Relaxed structures: Ia-3 Y2O3(110) on P-4m2 Ga2AsP(112) [zincblende (110)]

1 cell of Y2O3(110) on 2 of Ga2AsP(112), with [1-11] along [20-1]; the film is strained by +4.8% and +4.5% in the plane and −3.3% along its normal. The learned potential PET-MAD placed the film on the substrate, for up to three pairs of terminations. DFT then relaxed up to 6 Å on each side of the interface, with the rest of the substrate held and the rest of the film rigid, and the same atoms of each slab alone.

The interface (24 As, 48 Ga, 60 O, 24 P and 40 Y atoms), relaxed in r2SCAN+rVV10:
196
Lattice="5.5327 7.8446 0 -5.5327 7.8446 0 0 0 53.76" pbc="T T F"
As -2.576 5.832 6.765
As 2.957 5.832 6.765
P -2.615 9.689 6.886
P 2.917 9.689 6.886
Ga 1.821 3.817 7.441
Ga 1.821 11.661 7.441
Ga -3.797 7.78 7.477
Ga 1.735 7.78 7.477
Ga -1.406 5.849 8.942
Ga -1.369 9.684 8.906
Ga 4.163 9.684 8.906
Ga -1.406 13.693 8.942
As -0.007 3.853 8.996
P -0.003 7.756 9.035
As -0.007 11.698 8.996
P -0.003 15.601 9.035
P -2.746 5.8 10.942
P 2.787 5.8 10.942
Ga 1.387 3.877 11.002
Ga -4.122 7.736 10.956
Ga 1.411 7.736 10.956
As -2.737 9.735 10.95
As 2.796 9.735 10.95
Ga 1.387 11.722 11.002
P 0 3.842 12.921
Ga -1.383 5.769 12.887
As 0 7.764 12.921
P 0 11.687 12.921
Ga -1.383 13.613 12.887
As 0 15.609 12.921
Ga -1.383 9.76 12.955
Ga 4.15 9.76 12.955
Ga 1.383 3.817 14.848
Ga 1.383 11.662 14.848
As -2.766 5.813 14.882
As 2.766 5.813 14.882
Ga -4.15 7.809 14.917
Ga 1.383 7.809 14.917
P -2.766 9.735 14.882
P 2.766 9.735 14.882
As 0 3.862 16.843
P 0 7.784 16.843
Ga -1.383 9.711 16.809
Ga 4.15 9.711 16.809
As 0 11.707 16.843
P 0 15.629 16.843
Ga -1.383 5.858 16.878
Ga -1.383 13.702 16.878
Ga 1.383 3.907 18.839
P -2.766 5.833 18.805
P 2.766 5.833 18.805
Ga -4.15 7.76 18.77
Ga 1.383 7.76 18.77
As -2.766 9.755 18.805
As 2.766 9.755 18.805
Ga 1.383 11.751 18.839
Ga -1.383 5.809 20.731
Ga -1.383 13.653 20.731
P 0 3.882 20.766
As 0 7.804 20.766
Ga -1.383 9.8 20.8
Ga 4.15 9.8 20.8
P 0 11.727 20.766
As 0 15.649 20.766
Ga 1.383 3.858 22.692
As -2.766 5.853 22.727
As 2.766 5.853 22.727
P -2.766 9.776 22.727
P 2.766 9.776 22.727
Ga 1.383 11.702 22.692
Ga -4.15 7.849 22.761
Ga 1.383 7.849 22.761
Ga 4.149 9.742 24.647
As -0.001 3.886 24.67
Ga -1.39 5.891 24.733
Ga 4.15 5.883 24.731
P -0.01 7.811 24.66
Ga -1.407 9.728 24.697
As -0.018 11.731 24.663
P -0.006 15.662 24.669
Ga 1.389 7.763 26.545
Ga 1.418 3.89 26.624
Ga -4.244 7.784 26.637
As 2.735 9.789 26.614
Ga 1.385 11.805 26.621
P 2.767 5.83 26.67
P -2.774 5.891 26.678
As -2.736 9.729 26.781
Ga -1.343 2.02 28.544
P 0.064 3.889 28.542
Ga -1.211 5.832 28.489
As 0.216 7.763 28.631
Ga -1.055 9.798 28.647
P 0.137 11.777 28.595
Ga -1.325 13.596 28.59
As 5.488 7.81 28.676
O -1.972 5.851 30.227
O 3.184 9.963 30.228
O 3.252 5.659 30.354
O -1.849 9.82 30.409
Y 2.046 3.551 30.469
Y 2.448 7.832 30.529
Y -3.26 7.816 30.573
Y 2.005 12.112 30.751
O 1.073 1.699 31.123
O 1.04 14.022 31.148
O 0.777 7.746 31.945
Y -0.763 2.225 32.066
O 0.791 4.238 32.075
Y -0.727 5.917 32.226
O 0.285 11.567 32.223
Y -0.719 13.688 32.252
O 3.684 7.976 32.354
O -2.134 7.689 32.543
Y -0.693 9.516 32.46
O -2.188 4.066 32.55
Y 1.986 7.561 33.899
O 0.327 1.964 33.97
O 3.295 5.575 34.046
O 0.77 13.993 33.993
Y 1.655 3.948 34.131
O -2.224 10.165 34.088
Y 1.585 11.806 34.105
O 0.351 5.993 34.25
Y -3.567 8.16 34.266
O 0.769 9.545 34.251
O -2.241 3.829 35.59
O 3.254 8.061 35.666
Y -0.766 14.052 35.678
O -1.885 7.719 35.807
Y -0.8 1.996 35.898
Y -0.798 9.841 35.897
O 0.289 11.965 35.988
O 0.68 3.778 36.13
Y -0.834 5.629 36.116
O -4.889 8.011 36.206
O 3.585 5.855 37.539
O -2.371 10.108 37.538
Y 1.977 11.519 37.492
Y -3.173 7.883 37.707
Y 2.297 7.884 37.708
O 0.645 9.516 37.658
O 0.644 6.254 37.756
Y 1.973 4.242 37.922
O -2.364 5.653 37.876
O 3.588 9.909 37.878
O -4.887 7.752 39.211
Y -0.837 10.132 39.296
O 0.683 11.981 39.285
O 0.294 3.793 39.425
Y -0.797 5.917 39.517
Y -0.8 13.762 39.518
O -1.887 8.044 39.61
Y -0.762 1.703 39.737
O 3.252 7.699 39.749
O -2.242 11.93 39.824
Y -3.571 7.592 41.111
O 0.768 6.185 41.16
O 0.346 9.775 41.157
Y 1.575 3.953 41.327
O -2.241 5.585 41.278
Y 1.635 11.797 41.327
O 3.289 10.167 41.376
O 0.772 1.729 41.496
Y 1.957 8.164 41.543
O 0.352 13.825 41.495
O -2.248 11.707 42.822
Y -0.771 6.212 42.911
O -2.283 8.059 42.892
Y -0.808 1.985 43.124
O 3.638 7.708 43.061
Y -0.803 9.832 43.102
O 0.266 4.117 43.198
Y -0.856 13.445 43.31
O 0.652 8.019 43.446
O 0.666 11.617 43.373
O -2.022 5.846 44.742
Y 1.898 3.675 44.759
O 3.15 10.103 44.817
O 0.646 1.697 44.855
Y -3.261 7.895 44.966
O 0.614 14.051 45.046
Y 2.378 7.888 45.075
O -1.968 9.887 45.062
O 3.178 5.653 45.157
Y 1.872 12.016 45.333
O 0.552 4.172 46.393
O 0.584 7.821 46.391
Y -0.904 2.375 46.459
Y -0.908 5.868 46.599
Y -0.818 13.769 46.595
O 4.042 8.02 46.715
O 0.04 11.618 46.661
Y -0.76 9.419 46.757
O -2.21 7.772 46.904
O -2.178 4.106 46.979

The strained slab of Ia-3 Y2O3(110) alone (60 O and 40 Y atoms), relaxed in r2SCAN+rVV10:
100
Lattice="5.5327 7.8446 0 -5.5327 7.8446 0 0 0 30.24" pbc="T T F"
O -1.922 5.959 6.813
O 2.913 10.034 6.933
O 0.814 1.733 7.011
Y 2.112 3.551 6.97
O 3.029 5.658 7.103
Y -3.184 7.829 7.12
Y 2.46 7.88 7.112
O -1.956 9.901 7.173
Y 2.134 12.176 7.254
O 0.87 14.096 7.26
Y -0.785 2.25 8.412
O 0.725 7.773 8.351
O 0.721 4.117 8.521
Y -0.751 13.672 8.628
Y -0.739 5.937 8.68
O 0.336 11.623 8.653
O 3.699 7.987 8.822
Y -0.696 9.575 8.943
O -2.19 4.16 9.044
O -2.188 7.7 9.055
O 0.341 1.921 10.361
Y 1.994 7.555 10.379
O 0.782 14.004 10.403
O 3.3 5.575 10.515
Y 1.655 3.945 10.58
O -2.218 10.186 10.587
Y 1.589 11.816 10.565
O 0.388 5.996 10.717
O 0.799 9.548 10.725
Y -3.573 8.15 10.771
O -2.228 3.816 12.044
O 3.267 8.049 12.121
Y -0.753 14.04 12.132
O -1.872 7.707 12.261
Y -0.787 1.983 12.352
Y -0.786 9.829 12.351
O 0.302 11.952 12.442
O 0.694 3.766 12.585
Y -0.821 5.616 12.57
O -4.876 7.999 12.66
Y 1.99 11.507 13.947
O 3.598 5.842 13.993
O -2.358 10.096 13.993
O 0.658 9.503 14.113
O 0.657 6.241 14.21
Y -3.16 7.87 14.162
Y 2.31 7.871 14.163
O -2.351 5.641 14.33
O 3.601 9.897 14.332
Y 1.986 4.229 14.377
O -4.874 7.739 15.665
O 0.696 11.969 15.74
Y -0.824 10.12 15.751
O 0.307 3.78 15.88
Y -0.784 5.905 15.972
Y -0.787 13.749 15.972
O -1.874 8.032 16.064
Y -0.75 1.691 16.191
O 3.265 7.687 16.204
O -2.229 11.917 16.279
O 0.781 6.173 17.615
Y -3.558 7.58 17.566
O 0.359 9.763 17.611
O -2.228 5.572 17.733
Y 1.588 3.941 17.782
O 3.302 10.154 17.83
Y 1.648 11.784 17.782
O 0.365 13.813 17.95
O 0.785 1.717 17.951
Y 1.97 8.151 17.998
O -2.27 8.046 19.346
O -2.235 11.694 19.277
Y -0.758 6.199 19.366
O 3.651 7.695 19.516
Y -0.795 1.972 19.579
Y -0.79 9.819 19.556
O 0.279 4.105 19.652
O 0.679 11.605 19.828
Y -0.843 13.432 19.765
O 0.665 8.006 19.9
Y 1.911 3.663 21.214
O -2.009 5.834 21.196
O 0.659 1.685 21.31
O 3.163 10.09 21.272
Y -3.248 7.883 21.42
Y 2.391 7.875 21.529
O -1.955 9.874 21.517
O 0.627 14.038 21.501
O 3.191 5.641 21.611
Y 1.885 12.004 21.787
O 0.565 4.16 22.847
O 0.597 7.809 22.846
Y -0.891 2.363 22.913
Y -0.805 13.756 23.05
Y -0.895 5.855 23.053
O 0.053 11.606 23.115
O 4.055 8.008 23.169
Y -0.747 9.406 23.211
O -2.165 4.094 23.434
O -2.197 7.76 23.358

The interface (24 As, 48 Ga, 60 O, 24 P and 40 Y atoms), relaxed in r2SCAN+rVV10:
196
Lattice="5.5327 7.8446 0 -5.5327 7.8446 0 0 0 53.76" pbc="T T F"
As -2.576 5.832 6.738
As 2.957 5.832 6.738
P -2.615 9.689 6.859
P 2.917 9.689 6.859
Ga 1.821 3.817 7.414
Ga 1.821 11.661 7.414
Ga -3.797 7.78 7.45
Ga 1.735 7.78 7.45
Ga -1.406 5.849 8.915
Ga -1.369 9.684 8.879
Ga 4.163 9.684 8.879
Ga -1.406 13.693 8.915
As -0.007 3.853 8.969
P -0.003 7.756 9.008
As -0.007 11.698 8.969
P -0.003 15.601 9.008
P -2.746 5.8 10.915
P 2.787 5.8 10.915
Ga -4.122 7.736 10.929
Ga 1.411 7.736 10.929
As -2.737 9.735 10.923
As 2.796 9.735 10.923
Ga 1.387 3.877 10.975
Ga 1.387 11.722 10.975
P 0 3.842 12.894
Ga -1.383 5.769 12.86
As 0 7.764 12.894
Ga -1.383 9.76 12.929
Ga 4.15 9.76 12.929
P 0 11.687 12.894
Ga -1.383 13.613 12.86
As 0 15.609 12.894
Ga 1.383 3.817 14.821
Ga 1.383 11.662 14.821
As -2.766 5.813 14.855
As 2.766 5.813 14.855
Ga -4.15 7.809 14.89
Ga 1.383 7.809 14.89
P -2.766 9.735 14.855
P 2.766 9.735 14.855
As 0 3.862 16.817
P 0 7.784 16.817
Ga -1.383 9.711 16.782
Ga 4.15 9.711 16.782
As 0 11.707 16.817
P 0 15.629 16.817
Ga -1.383 5.858 16.851
Ga -1.383 13.702 16.851
Ga -4.15 7.76 18.743
Ga 1.383 7.76 18.743
Ga 1.383 3.907 18.812
P -2.766 5.833 18.778
P 2.766 5.833 18.778
As -2.766 9.755 18.778
As 2.766 9.755 18.778
Ga 1.383 11.751 18.812
P 0 3.882 20.739
Ga -1.383 5.809 20.704
As 0 7.804 20.739
P 0 11.727 20.739
Ga -1.383 13.653 20.704
As 0 15.649 20.739
Ga -1.383 9.8 20.773
Ga 4.15 9.8 20.773
Ga 1.383 3.858 22.666
As -2.766 5.853 22.7
As 2.766 5.853 22.7
Ga -4.15 7.849 22.734
Ga 1.383 7.849 22.734
P -2.766 9.776 22.7
P 2.766 9.776 22.7
Ga 1.383 11.702 22.666
As -0.007 3.878 24.635
Ga -1.374 9.751 24.607
P -0.008 15.664 24.634
Ga -1.379 5.871 24.703
Ga 4.144 5.89 24.713
P -0.007 7.809 24.651
Ga 4.122 9.732 24.655
As 0.01 11.738 24.665
Ga -4.134 7.743 26.521
Ga 1.336 4.002 26.64
P -2.759 5.844 26.632
Ga 1.335 7.765 26.599
As -2.816 9.812 26.597
Ga 1.421 11.759 26.647
P 2.782 5.874 26.675
As 2.781 9.735 26.692
Ga -0.97 9.826 28.111
Ga -1.113 1.917 28.548
Ga -1.189 13.707 28.514
P 0.021 3.955 28.56
Ga -1.444 5.782 28.628
As -5.298 7.771 28.588
As 0.009 7.757 28.682
P 0.136 11.76 28.666
O 3.557 5.947 30.235
O 3.579 9.647 30.231
O -2.37 5.75 30.318
Y 2.072 4.236 30.567
Y 2.166 7.824 30.74
Y -3.296 7.915 30.725
Y 2.204 11.389 30.849
O 1.417 2.111 30.992
O 0.977 5.926 31.244
O 1.027 9.578 31.233
Y -0.467 1.687 32.114
O -1.703 8.058 32.236
O -4.691 7.481 32.317
O -2.101 11.746 32.267
Y -0.912 5.864 32.356
Y -0.863 13.681 32.375
O -1.748 3.656 32.478
O 0.797 12.113 32.494
O 3.466 7.859 32.553
Y -0.511 10.084 32.643
O 0.72 2.109 33.988
O 0.759 5.728 33.968
Y -3.253 8.12 34.03
Y 2.219 3.916 34.233
O 1.165 9.633 34.192
Y 2.238 11.743 34.23
O -2.207 6.016 34.287
O 3.72 5.692 34.436
Y 2.201 7.535 34.44
O -1.873 9.897 34.527
Y -0.53 5.572 35.816
O -4.447 7.755 35.861
O 0.663 12.01 35.864
Y -0.203 1.932 36.032
O -1.861 3.565 35.983
Y -0.144 9.777 36.031
O 3.675 8.146 36.08
O 1.079 3.961 36.2
O 0.66 7.554 36.2
Y -0.526 13.988 36.248
O -1.861 9.653 37.533
O -1.822 6.041 37.61
Y 2.198 12.032 37.622
O 3.317 5.699 37.751
Y -3.301 7.82 37.841
Y 2.23 7.821 37.841
O 1.143 9.944 37.932
O 0.751 1.758 38.074
Y 2.265 3.608 38.06
O 0.788 13.836 38.15
Y -0.546 9.499 39.436
O -2.154 3.835 39.483
O 3.802 8.088 39.482
O 0.786 7.496 39.602
O 0.787 4.234 39.699
Y -0.866 5.863 39.652
Y -0.928 13.707 39.651
O -2.157 7.889 39.822
O -1.737 11.477 39.82
Y -0.542 2.221 39.866
Y 2.268 8.112 41.24
O 0.748 9.961 41.229
O 0.786 13.576 41.155
O 1.138 1.772 41.369
Y 2.228 3.897 41.461
Y 2.232 11.742 41.462
O 3.318 6.024 41.553
O -1.821 5.679 41.693
Y -3.339 7.528 41.68
O 3.673 9.909 41.768
Y -0.514 13.425 43.048
O 0.64 4.176 43.088
O 1.054 7.726 43.092
Y -0.214 9.78 43.236
O -1.872 11.385 43.219
Y -0.147 1.906 43.255
O -1.858 8.149 43.3
Y -0.548 6.167 43.438
O -4.871 7.569 43.41
O 1.102 11.806 43.453
O 3.637 6.023 44.768
O 3.635 9.566 44.775
Y 2.143 4.143 44.878
O -2.258 5.74 44.998
Y 2.185 7.788 45.142
O 1.105 2.103 45.167
Y -3.336 7.898 45.199
O 0.714 9.604 45.298
Y 2.225 11.48 45.415
O 0.722 5.95 45.471
Y -0.699 1.55 46.578
O -4.957 7.47 46.563
O -2.139 11.659 46.644
Y -1.016 5.846 46.714
O -1.588 8.067 46.732
Y -0.906 13.739 46.709
O 0.631 11.99 46.821
O -1.475 3.692 46.9
Y -0.667 10.172 46.867
O 3.359 7.768 47.007

The strained slab of Ia-3 Y2O3(110) alone (60 O and 40 Y atoms), relaxed in r2SCAN+rVV10:
100
Lattice="5.5327 7.8446 0 -5.5327 7.8446 0 0 0 30.24" pbc="T T F"
O 3.609 9.62 6.812
O 3.632 5.961 6.881
Y 2.186 4.313 7.045
O 1.394 2.111 7.142
O -2.62 5.712 7.088
Y -3.286 7.805 7.2
Y 2.338 7.864 7.194
Y 2.336 11.355 7.342
O 0.846 5.911 7.411
O 0.886 9.562 7.403
Y -0.443 1.708 8.465
O -1.748 8.077 8.63
Y -0.953 5.85 8.724
O -4.719 7.527 8.744
O -2.13 11.704 8.73
Y -0.843 13.679 8.825
O 0.786 12.034 8.933
O -1.716 3.631 8.973
O 3.455 7.877 9.045
Y -0.468 10.063 9.034
O 0.781 5.718 10.344
O 0.768 2.115 10.411
Y -3.248 8.137 10.473
O 1.167 9.613 10.585
Y 2.233 3.902 10.689
O -2.205 6.024 10.721
Y 2.24 11.752 10.667
O 3.717 5.678 10.895
Y 2.207 7.517 10.88
O -1.846 9.871 10.956
Y -0.527 5.571 12.242
O -4.444 7.754 12.288
O 0.666 12.009 12.291
O -1.858 3.564 12.409
Y -0.2 1.931 12.458
O 3.678 8.146 12.507
Y -0.141 9.777 12.458
O 1.082 3.96 12.626
O 0.663 7.553 12.627
Y -0.523 13.987 12.674
O -1.819 6.04 14.037
O -1.858 9.652 13.96
Y 2.201 12.031 14.048
O 3.32 5.698 14.177
Y -3.298 7.819 14.268
Y 2.233 7.82 14.267
O 1.146 9.944 14.358
O 0.754 1.757 14.501
Y 2.268 3.607 14.487
O 0.791 13.835 14.576
O -2.151 3.834 15.909
O 3.805 8.087 15.909
Y -0.543 9.498 15.863
O 0.789 7.495 16.029
O 0.79 4.233 16.126
Y -0.863 5.862 16.079
Y -0.925 13.706 16.078
O -2.154 7.888 16.248
O -1.734 11.476 16.246
Y -0.539 2.22 16.293
O 0.789 13.575 17.581
Y 2.271 8.111 17.667
O 0.751 9.96 17.656
O 1.141 1.772 17.796
Y 2.232 3.896 17.888
Y 2.235 11.741 17.888
O 3.321 6.023 17.98
O -1.818 5.678 18.12
Y -3.336 7.527 18.107
O 3.676 9.909 18.195
O 0.643 4.175 19.515
O 1.057 7.725 19.519
Y -0.511 13.425 19.475
O -1.869 11.384 19.646
Y -0.144 1.905 19.682
O -1.855 8.149 19.727
Y -0.211 9.779 19.663
O -4.868 7.568 19.836
Y -0.545 6.167 19.865
O 1.105 11.805 19.88
O 3.64 6.023 21.194
O 3.639 9.565 21.201
Y 2.146 4.142 21.304
O -2.255 5.739 21.424
O 1.109 2.102 21.593
Y 2.188 7.787 21.568
Y -3.333 7.897 21.625
O 0.717 9.603 21.725
Y 2.228 11.479 21.841
O 0.725 5.949 21.897
Y -0.696 1.549 23.005
O -4.954 7.469 22.989
Y -1.013 5.846 23.141
O -2.136 11.658 23.07
Y -0.903 13.738 23.136
O -1.585 8.066 23.158
O 0.634 11.989 23.248
O -1.472 3.691 23.327
Y -0.664 10.171 23.294
O 3.362 7.767 23.434
